Relaxed structures from a DFT study of the asymmetric 51.7° grain boundary (6 -8 5)/(2 0 -1) (Σ25) in fluorite NiSi2

They can include metastable forms and reference structures, such as a clean host or a free molecule. Learned potentials proposed many of the starting structures, and made any amorphous part.

A form of the boundary (127 Ni and 254 Si atoms), relaxed in r2SCAN:
381
Lattice="10.0765 0 0.0088 1.4395 16.094 0.0041 2.6066 5.9016 31.2064" pbc="T T T"
Si 2.192 3.411 0.117
Ni 9.337 6.83 0.215
Si 2.89 11.451 0.158
Si 5.752 2.179 0.291
Si 6.463 10.249 0.367
Ni 2.912 5.604 0.527
Si 9.37 0.962 0.592
Si 10.067 9.014 0.56
Ni 6.485 4.354 0.697
Ni 10.073 3.168 0.911
Si 3.615 7.801 0.884
Si 4.336 15.825 0.895
Si 7.182 6.554 1.059
Si 7.909 14.625 1.08
Ni 3.633 1.924 1.212
Si 0.718 5.351 1.279
Ni 7.203 0.722 1.383
Si 1.43 13.367 1.373
Si 4.35 4.113 1.596
Si 5.044 12.2 1.582
Ni 2.149 15.548 1.697
Si 7.913 2.9 1.798
Si 8.614 10.943 1.779
Si 1.439 1.658 1.961
Ni 5.805 14.38 2.032
Si 2.171 9.718 2.065
Ni 9.304 13.128 2.184
Si 5.084 0.476 2.339
Si 5.742 8.539 2.283
Ni 2.903 11.885 2.44
Si 9.333 7.278 2.496
Si 10.044 15.312 2.51
Ni 6.469 10.733 2.633
Si 2.91 6.064 2.812
Ni 10.069 9.449 2.822
Si 3.623 14.08 2.787
Si 6.478 4.836 2.98
Si 10.055 3.608 3.211
Ni 3.608 8.277 3.195
Si 10.783 11.637 3.191
Si 7.196 12.887 3.19
Ni 7.154 7.036 3.313
Si 3.639 2.38 3.494
Ni 10.787 5.798 3.54
Si 4.372 10.46 3.594
Si 7.217 1.177 3.691
Si 7.896 9.232 3.676
Ni 4.369 4.564 3.91
Si 1.419 7.985 3.951
Si 2.152 16 3.967
Ni 7.894 3.376 4.099
Ni 1.428 2.092 4.192
Si 5.024 6.777 4.273
Si 5.858 14.824 4.344
Si 8.616 5.566 4.379
Si 9.307 13.564 4.533
Ni 5.135 0.958 4.645
Si 2.152 4.287 4.576
Si 2.946 12.352 4.712
Ni 10.038 15.761 4.768
Si 6.496 11.199 4.989
Ni 3.665 14.534 5.05
Si 9.347 1.837 5.071
Si 5.783 3.156 5.114
Si 10.041 9.945 5.105
Si 4.35 16.759 5.297
Ni 10.822 12.089 5.4
Si 3.624 8.731 5.516
Si 7.116 7.533 5.585
Ni 7.237 13.336 5.621
Si 10.753 6.274 5.837
Si 11.522 14.28 5.775
Si 7.934 15.536 5.847
Ni 7.898 9.704 5.88
Ni 4.418 10.951 5.91
Ni 1.379 8.433 6.205
Si 4.331 5.044 6.251
Si 2.204 10.574 6.43
Si 1.37 2.616 6.458
Si 7.792 3.884 6.486
Ni 4.99 7.243 6.547
Si 5.044 13.189 6.469
Ni 8.583 6.06 6.579
Ni 2.127 4.743 6.744
Si 8.758 11.707 6.765
Si 9.246 8.271 6.927
Si 5.112 1.497 6.976
Si 5.889 9.411 7.008
Si 9.981 16.263 7.127
Ni 9.286 2.358 7.234
Si 3.545 15.146 7.278
Si 2.748 6.904 7.361
Ni 4.299 17.318 7.442
Si 10.044 4.491 7.589
Si 11.174 12.486 7.614
Ni 5.736 3.679 7.741
Si 6.422 5.882 7.672
Si 7.073 13.831 7.961
Ni 11.457 14.735 7.952
Ni 7.886 16.04 8.132
Si 3.406 3.493 8.214
Si 4.26 11.66 8.226
Si 2.077 16.995 8.248
Si 7.375 2.082 8.568
Si 10.713 9.098 8.6
Ni 2.248 10.713 8.623
Si 8.153 7.109 8.698
Ni 4.757 13.966 8.806
Si 5.695 16.038 8.806
Ni 5.928 8.002 8.958
Ni 1.711 4.962 9.141
Ni 9.98 11.291 9.077
Si 6.004 10.289 9.434
Si 7.88 11.848 9.431
Si 3.724 8.682 9.598
Si 10.35 13.588 9.641
Si 1.765 7.149 9.652
Si 4.389 17.813 9.683
Si 9.592 5.413 9.75
Si 2.585 14.997 9.822
Si 5.388 4.367 9.936
Ni 8.151 14.084 10.101
Ni 9.66 7.7 10.324
Ni 3.905 10.857 10.377
Ni 2.341 17.302 10.428
Si 8.095 16.381 10.517
Si 5.25 6.72 10.745
Si 11.69 11.506 10.738
Si 10.224 18.074 10.666
Si 11.045 3.501 10.816
Si 3.148 5.093 10.834
Si 7.384 8.349 10.777
Si 9.48 9.956 10.818
Si 3.888 13.092 10.825
Si 5.98 14.6 10.797
Ni 5.934 16.951 11.264
Ni 7.329 10.557 11.448
Ni 8.914 4.158 11.492
Ni 3.125 7.338 11.519
Ni 11.773 13.72 11.505
Si 4.563 3.105 11.882
Si 6.76 4.752 11.929
Si 7.423 12.812 11.909
Si 9.551 14.423 11.906
Si 8.897 6.378 12.066
Si 11.052 7.962 12.085
Si 3.127 9.579 12.073
Si 5.253 11.202 12.106
Si 11.686 15.986 12.068
Si 3.816 17.628 12.117
Ni 9.5 16.653 12.507
Ni 6.715 7.012 12.596
Ni 11.01 10.216 12.598
Ni 2.45 3.795 12.663
Ni 5.278 13.472 12.681
Si 8.137 2.797 13.134
Si 5.248 15.735 13.145
Si 7.374 17.3 13.073
Si 10.344 4.42 13.22
Si 6.664 9.25 13.209
Si 8.841 10.851 13.172
Si 11.025 12.442 13.212
Si 2.41 6.027 13.265
Si 4.578 7.662 13.261
Si 3.121 14.08 13.251
Ni 8.85 13.113 13.727
Ni 5.982 3.45 13.754
Ni 10.325 6.669 13.864
Ni 4.539 9.9 13.914
Ni 3.082 16.323 13.867
Si 8.822 15.375 14.32
Si 10.967 16.961 14.342
Si 3.867 4.103 14.438
Si 6.019 5.686 14.401
Si 8.152 7.282 14.423
Si 10.305 8.924 14.399
Si 2.372 10.534 14.4
Si 4.559 12.157 14.433
Si 6.724 13.77 14.418
Si 3.123 18.586 14.426
Ni 9.584 3.093 14.977
Ni 8.137 9.545 14.977
Ni 2.398 12.765 15.023
Ni 6.693 16.046 14.972
Ni 3.886 6.35 15.066
Si 8.142 11.811 15.54
Si 10.299 13.418 15.527
Si 7.426 3.725 15.595
Si 9.599 5.34 15.597
Si 1.71 6.99 15.607
Si 12.44 15.011 15.596
Si 4.551 16.661 15.606
Si 6.724 18.276 15.608
Si 3.851 8.583 15.676
Si 6.008 10.19 15.663
Ni 10.264 15.651 16.137
Ni 7.457 5.955 16.231
Ni 11.752 9.237 16.18
Ni 6.013 12.456 16.226
Ni 4.566 18.908 16.226
Si 11.027 3.415 16.777
Si 7.426 8.231 16.785
Si 9.591 9.844 16.77
Si 11.778 11.467 16.803
Si 3.845 13.078 16.804
Si 5.998 14.719 16.78
Si 8.131 16.315 16.802
Si 10.283 17.898 16.765
Si 3.183 5.04 16.861
Si 5.328 6.626 16.883
Ni 11.068 5.678 17.336
Ni 9.611 12.102 17.289
Ni 3.825 15.332 17.339
Ni 8.168 18.551 17.449
Ni 5.3 8.889 17.476
Si 9.572 14.339 17.942
Si 11.74 15.975 17.938
Si 11.029 7.921 17.952
Si 3.125 9.559 17.991
Si 5.309 11.15 18.031
Si 7.486 12.751 17.994
Si 3.806 17.581 17.983
Si 6.776 4.701 18.13
Si 8.902 6.266 18.058
Si 6.013 19.205 18.069
Ni 8.872 8.53 18.522
Ni 11.7 18.206 18.54
Ni 3.14 11.785 18.605
Ni 7.435 14.989 18.607
Ni 4.65 5.348 18.696
Si 10.334 4.374 19.086
Si 2.464 6.015 19.135
Si 8.897 10.799 19.097
Si 11.023 12.422 19.13
Si 3.098 14.039 19.118
Si 5.253 15.623 19.137
Si 4.599 7.578 19.297
Si 6.727 9.19 19.294
Si 7.39 17.249 19.274
Si 9.587 18.896 19.321
Ni 2.377 8.281 19.698
Ni 11.025 14.663 19.684
Ni 5.236 17.843 19.711
Ni 6.821 11.444 19.755
Ni 8.215 5.05 19.939
Si 8.17 7.401 20.406
Si 10.262 8.909 20.378
Si 4.67 12.046 20.385
Si 6.766 13.652 20.426
Si 11.002 16.908 20.369
Si 3.105 18.5 20.387
Si 3.926 3.927 20.537
Si 2.46 10.495 20.465
Si 8.9 15.281 20.458
Si 6.055 5.62 20.686
Ni 11.809 4.699 20.775
Ni 10.245 11.144 20.826
Ni 4.49 14.301 20.879
Ni 5.999 7.917 21.102
Si 8.762 17.634 21.267
Si 11.565 7.004 21.381
Si 9.761 4.188 21.52
Si 4.558 16.588 21.453
Si 3.8 8.413 21.562
Si 10.426 13.319 21.605
Si 12.385 14.852 21.551
Si 6.27 10.153 21.772
Si 8.146 11.712 21.769
Ni 4.17 10.71 22.126
Ni 12.439 17.039 22.062
Ni 8.222 14 22.245
Si 8.455 5.963 22.397
Ni 9.393 8.035 22.397
Si 5.997 14.893 22.505
Ni 11.902 11.288 22.58
Si 3.437 12.903 22.603
Si 6.775 19.919 22.635
Si 1.996 5.006 22.946
Si 9.89 10.341 22.977
Si 10.744 18.508 22.989
Ni 6.264 5.962 23.071
Si 7.077 8.17 23.242
Ni 2.693 7.266 23.251
Si 7.728 16.119 23.531
Ni 8.414 18.323 23.462
Si 2.976 9.515 23.589
Si 4.106 17.511 23.614
Ni 9.851 4.683 23.761
Si 11.402 15.097 23.842
Si 10.605 6.855 23.925
Ni 4.864 19.644 23.969
Si 4.169 5.738 24.076
Si 8.261 12.59 24.196
Si 9.038 20.505 24.227
Si 4.904 13.731 24.276
Si 5.392 10.294 24.438
Ni 12.023 17.258 24.459
Ni 5.567 15.941 24.624
Si 9.106 8.812 24.734
Ni 9.16 14.759 24.656
Si 6.358 18.117 24.717
Si 12.78 19.386 24.745
Si 11.946 11.427 24.773
Ni 12.771 13.569 24.998
Si 9.819 16.957 24.952
Ni 9.732 11.051 25.293
Ni 6.252 12.297 25.323
Si 6.216 6.465 25.356
Si 2.628 7.721 25.428
Si 3.397 15.728 25.366
Ni 6.913 8.665 25.582
Si 7.034 14.469 25.618
Si 10.526 13.27 25.687
Ni 3.327 9.912 25.803
Si 9.8 5.242 25.906
Si 4.109 12.056 26.098
Si 8.367 18.845 26.089
Si 4.803 20.164 26.132
Ni 10.485 7.467 26.153
Si 7.654 10.803 26.214
Ni 4.112 6.24 26.435
Si 11.204 9.649 26.491
Si 11.998 17.714 26.627
Ni 9.015 21.043 26.558
Si 4.843 8.437 26.67
Si 5.534 16.435 26.824
Si 8.292 7.178 26.86
Si 9.126 15.225 26.93
Ni 12.722 19.909 27.011
Ni 6.256 18.625 27.104
Si 11.998 6.001 27.236
Si 12.731 14.016 27.252
Ni 9.781 17.437 27.293
Si 6.254 12.769 27.527
Si 6.933 20.824 27.512
Si 9.778 11.542 27.609
Ni 3.363 16.203 27.663
Si 10.511 19.621 27.71
Ni 6.996 14.965 27.89
Si 6.954 9.115 28.013
Si 3.367 10.364 28.012
Ni 10.542 13.724 28.008
Si 4.095 18.393 27.992
Si 7.672 17.165 28.223
Si 10.527 7.921 28.416
Ni 4.081 12.552 28.381
Si 11.24 15.938 28.391
Ni 7.681 11.268 28.57
Si 4.106 6.689 28.693
Si 4.817 14.724 28.707
Ni 11.247 10.116 28.763
Si 8.408 13.462 28.92
Si 9.066 21.525 28.864
Ni 4.846 8.874 29.019
Si 11.979 12.283 29.138
Ni 8.345 7.621 29.171
Si 12.711 20.343 29.242
Si 5.536 11.058 29.424
Si 6.237 19.101 29.405
Ni 12.001 6.453 29.506
Si 9.106 9.801 29.621
Si 9.8 17.888 29.607
Si 12.72 8.634 29.83
Ni 6.947 21.279 29.82
Si 13.432 16.65 29.924
Ni 10.517 20.077 29.991
Si 6.241 7.376 30.123
Si 6.968 15.448 30.144
Si 9.814 6.176 30.309
Si 10.535 14.2 30.319
Ni 4.077 18.833 30.292
Ni 7.665 17.647 30.506
Si 4.083 12.987 30.643
Si 4.78 21.039 30.611
Ni 11.238 16.397 30.676
Si 7.687 11.752 30.836
Si 8.398 19.822 30.912
Si 11.26 10.55 31.045
Ni 4.813 15.171 30.988
Si 11.958 18.59 31.086
Ni 8.365 13.949 31.206

A form of the boundary (136 Ni and 272 Si atoms), relaxed in r2SCAN:
408
Lattice="10.0765 0 -0.0012 1.4395 16.094 0.0135 -1.5188 4.2403 33.4562" pbc="T T T"
Ni 2.517 7.426 0.132
Si 8.993 2.811 0.24
Si 9.714 10.852 0.214
Ni 6.109 6.217 0.355
Si 2.524 1.581 0.509
Si 3.245 9.612 0.475
Ni 9.708 4.998 0.615
Si 6.109 0.35 0.699
Si 6.842 8.399 0.723
Ni 3.259 3.763 0.864
Si 10.431 7.185 0.978
Si 11.154 15.223 0.96
Ni 6.828 2.538 1.058
Si 3.968 5.951 1.231
Si 4.677 14.013 1.223
Ni 0.344 1.325 1.313
Si 7.542 4.733 1.436
Si 8.264 12.772 1.425
Ni 5.411 16.204 1.602
Si 1.086 3.51 1.67
Si 1.807 11.536 1.681
Ni 8.988 14.957 1.76
Si 5.403 10.334 1.927
Si 4.694 2.3 1.974
Ni 2.503 13.734 2.047
Si 8.256 1.054 2.137
Si 9 9.103 2.171
Ni 6.11 12.531 2.294
Si 2.524 7.861 2.434
Si 3.227 15.931 2.374
Ni 9.718 11.295 2.493
Si 6.128 6.675 2.649
Si 6.85 14.713 2.662
Ni 3.251 10.041 2.76
Si 9.714 5.447 2.903
Si 10.409 13.486 2.877
Ni 6.845 8.867 3.004
Si 3.944 12.239 3.106
Si 3.278 4.214 3.159
Ni 10.429 7.626 3.288
Si 6.828 3.008 3.355
Si 7.561 11.051 3.365
Ni 3.994 6.389 3.524
Si 0.339 1.79 3.587
Si 1.081 9.815 3.592
Ni 7.547 5.194 3.707
Si 3.97 0.574 3.883
Ni 1.109 3.963 3.936
Si 4.701 8.58 3.884
Si 8.252 7.375 4.137
Si 8.976 15.421 4.053
Ni 4.714 2.759 4.302
Si 1.827 6.154 4.35
Si 2.479 14.197 4.323
Ni 8.243 1.507 4.395
Si 6.104 12.995 4.575
Ni 3.206 16.395 4.626
Si 8.995 3.695 4.722
Si 5.446 4.951 4.709
Si 9.707 11.765 4.785
Si 3.246 10.496 5.048
Ni 6.862 15.179 4.958
Si 2.529 2.486 5.059
Ni 10.385 13.949 5.158
Si 6.841 9.327 5.317
Si 6.131 1.263 5.399
Ni 3.91 12.682 5.366
Si 11.113 16.132 5.496
Si 10.426 8.06 5.618
Ni 7.561 11.551 5.617
Si 4.658 14.877 5.632
Si 4.049 6.835 5.835
Ni 1.089 10.29 5.84
Si 7.577 5.675 6.07
Si 1.099 4.449 6.222
Ni 4.709 9.039 6.159
Si 8.257 13.719 6.153
Si 1.74 12.495 6.257
Ni 8.234 7.852 6.379
Si 5.405 11.257 6.478
Si 4.772 3.185 6.648
Ni 1.859 6.59 6.616
Si 9 10.013 6.646
Si 8.224 2.003 6.686
Ni 9.025 4.156 6.894
Si 3.179 16.902 6.907
Ni 5.506 5.392 7.049
Si 2.521 8.787 6.951
Ni 2.526 2.923 7.334
Si 6.834 15.638 7.295
Si 9.704 6.311 7.492
Si 10.286 14.465 7.498
Si 6.201 7.713 7.645
Si 3.851 13.228 7.645
Ni 6.16 1.685 7.716
Si 3.289 5.023 7.679
Ni 11.104 16.622 7.709
Ni 4.605 15.379 7.756
Si 0.302 2.772 8.011
Si 7.452 12.026 7.984
Si 7.056 3.879 8.092
Si 1.098 10.775 8.115
Si 3.915 1.351 8.405
Si 4.665 9.655 8.394
Ni 1.686 13.045 8.483
Ni 8.136 14.17 8.483
Ni 5.311 11.842 8.674
Si 2.523 15.14 8.693
Si 2.569 6.99 8.832
Si 8.947 10.466 9
Si 8.951 16.337 9.012
Ni 2.509 9.313 9.139
Si 5.909 14.019 9.083
Si 4.896 6.249 9.216
Si 3.093 11.54 9.495
Si 1.896 3.565 9.643
Si 8.14 8.332 9.581
Si 9.478 1.538 9.79
Si 9.347 6.289 9.918
Ni 7.302 2.474 10.037
Ni 5.916 8.608 10.024
Ni 0.469 11.674 10.19
Ni 4.586 15.507 10.231
Ni 1.46 5.688 10.378
Si 8.449 12.656 10.496
Si 7.503 4.779 10.586
Si 6 10.935 10.649
Si 10.684 13.987 10.56
Si 3.175 1.694 10.696
Si 5.209 3.053 10.74
Si 1.647 7.938 10.849
Si 3.889 9.387 10.925
Si 2.45 15.883 10.914
Ni 8.519 14.942 11.027
Ni 5.292 5.296 11.274
Ni 0.93 2.018 11.44
Ni 9.577 8.323 11.478
Ni 3.959 11.64 11.548
Si 8.777 2.788 11.839
Si 7.411 9.057 11.839
Si 6.188 15.535 11.8
Si 8.175 17.171 11.768
Si 3.104 5.877 11.931
Si 5.26 7.465 11.931
Si 3.995 13.955 11.871
Si 0.885 4.286 12.019
Si 9.726 10.572 11.959
Si 1.796 12.201 11.998
Ni 7.549 11.386 12.351
Ni 4.589 1.692 12.573
Ni 1.77 14.475 12.579
Ni 8.824 4.891 12.684
Ni 3.134 8.117 12.682
Si 7.596 13.659 12.871
Si 9.689 15.208 12.982
Si 4.612 3.976 13.069
Si 6.707 5.59 13.072
Si 5.459 12.03 13.138
Si 2.424 2.315 13.17
Si 8.884 7.105 13.223
Si 0.951 8.703 13.219
Si 3.16 10.355 13.239
Si 1.724 16.764 13.191
Ni 9.631 17.467 13.641
Ni 6.712 7.858 13.733
Ni 5.467 14.277 13.699
Ni 2.459 4.541 13.777
Ni 1.007 10.956 13.858
Si 6.792 10.105 14.237
Si 8.927 11.659 14.234
Si 6.053 2.023 14.295
Si 1.041 13.222 14.337
Si 3.267 14.832 14.287
Si 5.355 16.492 14.309
Si 8.177 3.583 14.382
Si 0.276 5.195 14.359
Si 2.427 6.772 14.378
Si 4.599 8.448 14.397
Ni 8.942 13.922 14.804
Ni 6.022 4.28 14.917
Ni 4.665 10.717 14.954
Ni 3.177 17.071 14.964
Ni 0.286 7.419 15.063
Si 8.952 16.162 15.449
Si 1.745 3.244 15.549
Si 6.034 6.514 15.517
Si 8.187 8.093 15.517
Si 4.689 12.971 15.478
Si 6.833 14.572 15.502
Si 1.008 17.76 15.485
Si 3.877 4.864 15.562
Si 0.304 9.674 15.608
Si 2.496 11.305 15.579
Ni 8.201 10.365 16.063
Ni 2.526 13.565 16.124
Ni 6.817 16.825 16.106
Ni -0.396 3.892 16.179
Ni 3.881 7.107 16.166
Si 8.249 12.627 16.628
Si 0.337 14.232 16.622
Si 5.346 2.966 16.722
Si 7.5 4.565 16.701
Si 3.915 9.371 16.718
Si 6.078 10.992 16.735
Si 4.647 17.397 16.73
Si 9.656 6.13 16.831
Si 1.744 7.736 16.825
Si 2.494 15.798 16.752
Ni 3.176 3.538 17.346
Ni 7.467 6.798 17.329
Ni 6.113 13.256 17.287
Ni 10.389 16.471 17.274
Ni 1.792 9.998 17.389
Si 9.69 10.689 17.844
Si 7.498 9.058 17.874
Si 1.806 12.27 17.936
Si 3.959 13.848 17.936
Si 6.116 15.499 17.891
Si 8.249 17.119 17.903
Si 8.985 2.603 17.967
Si 1.041 4.201 18.004
Si 3.16 5.79 17.951
Si 5.304 7.391 17.974
Ni 9.707 12.944 18.39
Ni 6.816 3.292 18.488
Ni 5.328 9.645 18.498
Ni 3.972 16.083 18.535
Ni 1.051 6.44 18.649
Si 4.639 3.87 19.144
Si 8.952 7.141 19.116
Si 5.394 11.915 19.056
Si 7.567 13.591 19.075
Si 9.717 15.167 19.094
Si 1.816 16.78 19.071
Si 6.727 5.531 19.166
Si 1.066 8.703 19.219
Si 3.201 10.257 19.215
Si 3.94 18.34 19.158
Ni 8.986 9.407 19.595
Ni 3.281 12.505 19.72
Ni 7.534 15.822 19.675
Ni 0.363 2.896 19.811
Ni 4.527 6.085 19.754
Si 6.833 10.008 20.213
Si 9.042 11.66 20.234
Si 1.109 13.257 20.23
Si 8.269 3.599 20.262
Si 4.535 8.333 20.315
Si 7.569 18.047 20.282
Si 3.286 14.773 20.38
Si 5.381 16.387 20.383
Si 0.304 5.155 20.471
Si 2.398 6.704 20.581
Ni 6.86 12.246 20.77
Ni 1.169 15.472 20.768
Ni 8.223 5.888 20.874
Ni 5.405 18.671 20.88
Ni 2.444 8.977 21.101
Si 9.109 16.077 21.434
Si 8.198 8.162 21.454
Si 0.267 9.791 21.494
Si 4.733 12.897 21.522
Si 6.889 14.485 21.522
Si 5.998 6.408 21.582
Si 2.582 11.306 21.614
Si 1.216 17.574 21.613
Si 1.818 3.192 21.685
Si 3.806 4.827 21.653
Ni 6.034 8.723 21.905
Ni 0.416 12.04 21.974
Ni 9.063 18.345 22.012
Ni 4.701 15.067 22.178
Ni 1.474 5.421 22.426
Si 7.544 4.48 22.538
Si 6.104 10.975 22.527
Si 8.346 12.425 22.603
Si 4.785 17.31 22.712
Si 3.993 9.428 22.803
Si 6.818 18.669 22.757
Si -0.69 6.376 22.892
Si 2.49 15.583 22.866
Si 1.544 7.707 22.956
Ni 8.533 14.675 23.074
Ni 5.407 4.855 23.221
Ni 9.524 8.689 23.263
Ni 4.077 11.755 23.428
Ni 2.692 17.889 23.416
Si 0.646 14.074 23.534
Si 0.516 18.825 23.662
Si 8.097 16.798 23.809
Si 1.853 12.031 23.872
Si 6.9 8.822 23.958
Si 5.097 14.114 24.237
Ni 7.484 11.05 24.313
Si 1.042 4.025 24.44
Si 4.084 6.344 24.369
Si 1.046 9.897 24.453
Si 7.424 13.372 24.62
Si 7.471 5.223 24.759
Ni 4.682 8.521 24.779
Ni 1.858 6.192 24.97
Ni 8.307 7.318 24.97
Si 6.078 19.012 25.048
Si 5.328 10.707 25.058
Si 8.895 9.588 25.338
Si 2.937 16.483 25.36
Si 9.692 17.591 25.442
Si 2.541 8.337 25.469
Ni -1.111 3.741 25.743
Ni 5.389 4.984 25.696
Ni 3.834 18.678 25.736
Si 6.142 7.135 25.808
Si 3.792 12.65 25.808
Si 6.705 15.34 25.774
Si -0.293 5.898 25.954
Si 0.289 14.051 25.96
Ni 7.467 17.44 26.119
Si 3.159 4.725 26.157
Ni 4.487 14.971 26.404
Si 6.814 3.461 26.546
Si 7.472 11.576 26.501
Ni 0.968 16.207 26.559
Si 0.993 10.35 26.807
Ni 8.134 13.772 26.836
Si 5.221 17.177 26.804
Si 1.769 18.36 26.766
Si 4.588 9.106 26.975
Ni 1.759 12.511 27.073
Si 8.253 7.868 27.196
Si 8.894 15.914 27.23
Si 1.736 6.643 27.299
Ni 5.284 11.324 27.293
Si 2.416 14.687 27.382
Ni 8.904 10.073 27.613
Si 5.944 13.528 27.618
Si 5.335 5.486 27.82
Ni 2.432 8.812 27.836
Si -0.433 12.303 27.835
Si -1.119 4.231 27.957
Ni 6.083 7.681 28.086
Si 3.153 11.036 28.135
Si 3.862 19.1 28.053
Ni -0.392 6.414 28.295
Si 6.747 9.867 28.404
Si 7.465 17.877 28.393
Ni 3.131 5.183 28.494
Si 0.287 8.597 28.667
Si 4.547 15.412 28.744
Si 0.999 16.668 28.731
Ni 6.787 3.968 28.826
Si 3.889 7.367 28.878
Si 7.515 6.165 29.129
Si 8.166 14.208 29.103
Ni 1.75 18.855 29.057
Ni 5.279 17.604 29.151
Si 1.741 12.988 29.315
Si 1.017 4.942 29.399
Ni 8.885 16.4 29.516
Si 5.292 11.783 29.569
Si 6.023 19.789 29.569
Ni 2.447 15.169 29.746
Si 8.912 10.548 29.86
Ni 6 13.973 29.928
Si 9.655 18.573 29.866
Si 2.432 9.312 30.088
Si 3.166 17.354 30.098
Ni -0.435 12.737 30.165
Si 6.049 8.123 30.346
Si 6.715 16.148 30.294
Ni 3.148 11.496 30.448
Si 0.279 14.916 30.549
Si -0.416 6.877 30.576
Ni 6.743 10.321 30.693
Si 3.143 5.649 30.791
Si 3.866 13.688 30.803
Ni 0.275 9.068 30.959
Si 7.469 12.502 31.018
Si 6.766 4.432 31.079
Ni 3.883 7.832 31.159
Si 0.993 11.259 31.281
Si 1.737 19.309 31.315
Ni 7.49 6.629 31.405
Si 4.59 10.029 31.525
Si 5.299 18.063 31.478
Ni 1.005 5.406 31.692
Si 8.186 8.827 31.772
Si 8.907 16.852 31.783
Ni 4.582 4.159 31.851
Si 1.729 7.591 32.027
Si 2.451 15.63 32.017
Ni 9.649 19.038 32.14
Si 5.317 6.35 32.23
Si 6.026 14.412 32.222
Ni 3.165 17.825 32.394
Si -1.161 5.14 32.492
Si -0.438 13.177 32.475
Ni 6.734 16.6 32.588
Si 3.151 11.964 32.729
Ni 0.285 15.365 32.838
Si 3.884 20.013 32.754
Si 7.469 18.781 32.944
Si 6.748 10.75 32.977
Ni 3.885 14.146 33.098
Si 0.28 9.511 33.239
Si 1 17.552 33.212
Ni 7.476 12.937 33.32
Si 3.882 8.267 33.449
Si 4.593 16.336 33.46
